Relaxed structures: R-3m CdCl2(0001) on R-3m MgCN2(01-12)

8 cells of CdCl2(0001) on 6 of MgCN2(01-12), with [10-10] along [2-1-10]; the film is strained by −1.1% and −2.5% in the plane and +2.1% along its normal. The learned potential PET-MAD placed the film on the substrate, for up to three pairs of terminations. DFT then relaxed up to 6 Å on each side of the interface, with the rest of the substrate held and the rest of the film rigid, and the same atoms of each slab alone.

The interface (42 C, 32 Cd, 64 Cl, 42 Mg and 84 N atoms), relaxed in r2SCAN+rVV10:
264
Lattice="6.4857 0 0 0 15.1925 0 0 0 53.76" pbc="T T F"
N 1.62 2.479 7.018
N 4.863 2.479 7.018
N 1.62 7.543 7.018
N 4.863 7.543 7.018
N 1.62 12.607 7.018
N 4.863 12.607 7.018
C 1.621 1.314 7.344
C 4.864 1.314 7.344
C 1.621 6.379 7.344
C 4.864 6.379 7.344
C 1.621 11.443 7.344
C 4.864 11.443 7.344
Mg 3.241 3.781 7.457
Mg 6.484 3.781 7.457
Mg 3.241 8.845 7.457
Mg 6.484 8.845 7.457
Mg 3.241 13.909 7.457
Mg 6.484 13.909 7.457
N 1.621 0.133 7.711
N 4.864 0.133 7.711
N 1.621 5.197 7.711
N 4.864 5.197 7.711
N 1.621 10.261 7.711
N 4.864 10.261 7.711
N 3.242 3.556 9.59
N 6.485 3.556 9.59
N 3.242 8.62 9.59
N 6.485 8.62 9.59
N 3.242 13.684 9.59
N 6.485 13.684 9.59
C 3.242 2.411 10.003
C 6.485 2.411 10.003
Mg 1.62 4.945 9.952
Mg 4.863 4.945 9.952
C 3.242 7.475 10.003
C 6.485 7.475 10.003
Mg 1.62 10.01 9.952
Mg 4.863 10.01 9.952
C 3.242 12.539 10.003
C 6.485 12.539 10.003
Mg 1.62 15.074 9.952
Mg 4.863 15.074 9.952
N -0.001 1.263 10.415
N 3.242 1.263 10.415
N -0.001 6.327 10.415
N 3.242 6.327 10.415
N -0.001 11.391 10.415
N 3.242 11.391 10.415
N 1.621 4.582 12.135
N 4.864 4.582 12.135
N 1.621 9.646 12.135
N 4.864 9.646 12.135
N 1.621 14.71 12.135
N 4.864 14.71 12.135
Mg 0 0.911 12.588
Mg 3.243 0.911 12.588
C 1.621 3.443 12.588
C 4.864 3.443 12.588
Mg 0 5.975 12.588
Mg 3.243 5.975 12.588
C 1.621 8.507 12.588
C 4.864 8.507 12.588
Mg 0 11.039 12.588
Mg 3.243 11.039 12.588
C 1.621 13.572 12.588
C 4.864 13.572 12.588
N 1.621 2.305 13.041
N 4.864 2.305 13.041
N 1.621 7.369 13.041
N 4.864 7.369 13.041
N 1.621 12.433 13.041
N 4.864 12.433 13.041
N 0 0.556 14.744
N 3.243 0.556 14.744
N 0 5.62 14.744
N 3.243 5.62 14.744
N 0 10.684 14.744
N 3.243 10.684 14.744
Mg 1.621 1.949 15.197
Mg 4.864 1.949 15.197
C 0 4.481 15.197
C 3.243 4.481 15.197
Mg 1.621 7.014 15.197
Mg 4.864 7.014 15.197
C 0 9.546 15.197
C 3.243 9.546 15.197
Mg 1.621 12.078 15.197
Mg 4.864 12.078 15.197
C 0 14.61 15.197
C 3.243 14.61 15.197
N 0 3.343 15.65
N 3.243 3.343 15.65
N 0 8.407 15.65
N 3.243 8.407 15.65
N 0 13.471 15.65
N 3.243 13.471 15.65
N 1.621 1.594 17.353
N 4.864 1.594 17.353
N 1.621 6.658 17.353
N 4.864 6.658 17.353
N 1.621 11.723 17.353
N 4.864 11.723 17.353
C 1.621 0.456 17.806
C 4.864 0.456 17.806
Mg 0 2.988 17.806
Mg 3.243 2.988 17.806
C 1.621 5.52 17.806
C 4.864 5.52 17.806
Mg 0 8.052 17.806
Mg 3.243 8.052 17.806
C 1.621 10.584 17.806
C 4.864 10.584 17.806
Mg 0 13.116 17.806
Mg 3.243 13.116 17.806
N 1.621 4.381 18.26
N 4.864 4.381 18.26
N 1.621 9.445 18.26
N 4.864 9.445 18.26
N 1.621 14.509 18.26
N 4.864 14.509 18.26
N 3.243 2.647 19.988
N 0.001 2.651 19.984
N 0 7.712 19.989
N 3.244 7.716 19.984
N 0 12.778 19.986
N 3.243 12.778 19.987
C 0 1.5 20.393
C 3.243 1.496 20.399
Mg 1.621 4.027 20.439
Mg 4.866 4.027 20.44
C 0.001 6.561 20.4
C 3.243 6.564 20.391
Mg 1.623 9.091 20.441
Mg 4.864 9.092 20.44
C 0.001 11.626 20.395
C 3.243 11.627 20.398
Mg 1.622 14.156 20.441
Mg 4.864 14.156 20.44
N 0 0.349 20.8
N 3.243 0.346 20.809
N 0.001 5.411 20.809
N 3.243 5.413 20.796
N 0.001 10.476 20.802
N 3.244 10.477 20.807
N 1.627 3.785 22.686
N 4.861 3.78 22.688
N 1.626 8.845 22.688
N 4.863 8.849 22.688
N 1.614 13.91 22.688
N 4.872 13.911 22.687
Mg 0 0.133 22.927
Mg 3.243 0.112 22.948
Mg 3.244 5.193 22.918
Mg 0.002 10.247 22.929
Mg 3.245 10.255 22.944
C 1.63 2.598 23.032
C 4.858 2.594 23.04
Mg 0.001 5.181 22.952
C 1.621 7.66 23.041
C 4.868 7.661 23.032
C 1.617 12.723 23.037
C 4.872 12.725 23.038
N 4.872 6.493 23.35
N 1.632 1.43 23.353
N 4.855 1.428 23.368
N 1.617 6.493 23.369
N 1.62 11.556 23.36
N 4.872 11.559 23.366
Cl 3.267 2.983 26.039
Cl 0.005 4.805 25.998
Cl 6.484 8.667 26.008
Cl 3.236 14.342 25.985
Cl 0.043 0.986 26.103
Cl 3.295 6.744 26.119
Cl 3.266 10.466 26.052
Cl 0.048 12.477 26.086
Cd 1.097 6.741 27.439
Cd 4.347 12.436 27.441
Cd 4.336 1.039 27.464
Cd 1.111 2.934 27.504
Cd 1.093 10.531 27.509
Cd 4.34 4.831 27.565
Cd 4.351 8.629 27.594
Cd 1.101 14.325 27.614
Cl 2.21 1.05 28.987
Cl 5.429 2.925 28.971
Cl 2.141 4.842 28.977
Cl 5.473 6.722 28.986
Cl 2.14 8.63 28.987
Cl 5.42 10.556 28.982
Cl 2.224 12.412 28.973
Cl 5.364 14.328 28.986
Cl 4.37 1.037 31.947
Cl 1.128 2.936 31.947
Cl 4.37 4.835 31.947
Cl 1.128 6.734 31.947
Cl 4.37 8.633 31.947
Cl 1.128 10.532 31.947
Cl 4.37 12.432 31.947
Cl 1.128 14.331 31.947
Cd 2.203 1.038 33.424
Cd 5.446 2.937 33.424
Cd 2.203 4.836 33.424
Cd 5.446 6.736 33.424
Cd 2.203 8.634 33.424
Cd 5.446 10.534 33.424
Cd 2.203 12.433 33.424
Cd 5.446 14.332 33.424
Cl 0.037 1.04 34.9
Cl 3.28 2.939 34.9
Cl 0.037 4.838 34.9
Cl 3.28 6.737 34.9
Cl 0.037 8.636 34.9
Cl 3.28 10.535 34.9
Cl 0.037 12.434 34.9
Cl 3.28 14.333 34.9
Cl 2.208 1.037 37.86
Cl 5.451 2.936 37.86
Cl 2.208 4.835 37.86
Cl 5.451 6.734 37.86
Cl 2.208 8.633 37.86
Cl 5.451 10.532 37.86
Cl 2.208 12.432 37.86
Cl 5.451 14.331 37.86
Cd 0.041 1.038 39.336
Cd 3.284 2.937 39.336
Cd 0.041 4.836 39.336
Cd 3.284 6.736 39.336
Cd 0.041 8.634 39.336
Cd 3.284 10.534 39.336
Cd 0.041 12.433 39.336
Cd 3.284 14.332 39.336
Cl 4.361 1.04 40.812
Cl 1.118 2.939 40.812
Cl 4.361 4.838 40.812
Cl 1.118 6.737 40.812
Cl 4.361 8.636 40.812
Cl 1.118 10.535 40.812
Cl 4.361 12.434 40.812
Cl 1.118 14.333 40.812
Cl 0.059 1.038 43.78
Cl 3.302 2.937 43.78
Cl 0.059 4.837 43.78
Cl 3.302 6.736 43.78
Cl 0.059 8.635 43.78
Cl 3.302 10.534 43.78
Cl 0.059 12.433 43.78
Cl 3.302 14.332 43.78
Cd 4.377 1.039 45.251
Cd 1.134 2.938 45.251
Cd 4.377 4.837 45.251
Cd 1.134 6.736 45.251
Cd 4.377 8.635 45.251
Cd 1.134 10.534 45.251
Cd 4.377 12.433 45.251
Cd 1.134 14.332 45.251
Cl 2.21 1.039 46.729
Cl 5.453 2.938 46.729
Cl 2.21 4.837 46.729
Cl 5.453 6.737 46.729
Cl 2.21 8.636 46.729
Cl 5.453 10.535 46.729
Cl 2.21 12.434 46.729
Cl 5.453 14.333 46.729

The strained slab of R-3m CdCl2(0001) alone (32 Cd and 64 Cl atoms), relaxed in r2SCAN+rVV10:
96
Lattice="6.4857 0 0 0 15.1925 0 0 0 34.56" pbc="T T F"
Cl 0.026 1.031 6.922
Cl 3.269 2.933 6.922
Cl 0.024 4.829 6.923
Cl 3.271 6.73 6.922
Cl 0.025 8.629 6.922
Cl 3.269 10.526 6.921
Cl 0.028 12.429 6.921
Cl 3.265 14.325 6.923
Cd 4.346 1.033 8.398
Cd 1.103 2.932 8.401
Cd 4.346 4.832 8.404
Cd 1.104 6.73 8.397
Cd 4.347 8.63 8.405
Cd 1.103 10.529 8.4
Cd 4.346 12.428 8.396
Cd 1.103 14.328 8.408
Cl 2.181 1.036 9.874
Cl 5.422 2.932 9.871
Cl 2.179 4.833 9.872
Cl 5.425 6.731 9.873
Cl 2.179 8.63 9.871
Cl 5.423 10.532 9.872
Cl 2.181 12.428 9.873
Cl 5.421 14.327 9.871
Cl 4.368 1.035 12.857
Cl 1.125 2.934 12.857
Cl 4.368 4.833 12.857
Cl 1.125 6.732 12.857
Cl 4.368 8.632 12.857
Cl 1.125 10.531 12.857
Cl 4.368 12.43 12.857
Cl 1.125 14.329 12.857
Cd 2.201 1.036 14.334
Cd 5.444 2.936 14.334
Cd 2.201 4.835 14.334
Cd 5.444 6.734 14.334
Cd 2.201 8.633 14.334
Cd 5.444 10.532 14.334
Cd 2.201 12.431 14.334
Cd 5.444 14.33 14.334
Cl 0.035 1.038 15.81
Cl 3.278 2.937 15.81
Cl 0.035 4.836 15.81
Cl 3.278 6.735 15.81
Cl 0.035 8.634 15.81
Cl 3.278 10.533 15.81
Cl 0.035 12.432 15.81
Cl 3.278 14.331 15.81
Cl 2.206 1.035 18.769
Cl 5.449 2.934 18.769
Cl 2.206 4.833 18.769
Cl 5.449 6.732 18.769
Cl 2.206 8.632 18.769
Cl 5.449 10.531 18.769
Cl 2.206 12.43 18.769
Cl 5.449 14.329 18.769
Cd 0.039 1.036 20.246
Cd 3.282 2.936 20.246
Cd 0.039 4.835 20.246
Cd 3.282 6.734 20.246
Cd 0.039 8.633 20.246
Cd 3.282 10.532 20.246
Cd 0.039 12.431 20.246
Cd 3.282 14.33 20.246
Cl 4.359 1.038 21.722
Cl 1.116 2.937 21.722
Cl 4.359 4.836 21.722
Cl 1.116 6.735 21.722
Cl 4.359 8.634 21.722
Cl 1.116 10.533 21.722
Cl 4.359 12.432 21.722
Cl 1.116 14.331 21.722
Cl 0.056 1.037 24.689
Cl 3.299 2.936 24.689
Cl 0.056 4.835 24.689
Cl 3.299 6.734 24.689
Cl 0.056 8.633 24.689
Cl 3.299 10.532 24.689
Cl 0.056 12.431 24.689
Cl 3.299 14.33 24.689
Cd 4.374 1.037 26.161
Cd 1.132 2.936 26.161
Cd 4.374 4.835 26.161
Cd 1.132 6.734 26.161
Cd 4.374 8.633 26.161
Cd 1.132 10.532 26.161
Cd 4.374 12.431 26.161
Cd 1.132 14.33 26.161
Cl 2.208 1.037 27.639
Cl 5.45 2.937 27.639
Cl 2.208 4.836 27.639
Cl 5.45 6.735 27.639
Cl 2.208 8.634 27.639
Cl 5.45 10.533 27.639
Cl 2.208 12.432 27.639
Cl 5.45 14.331 27.639
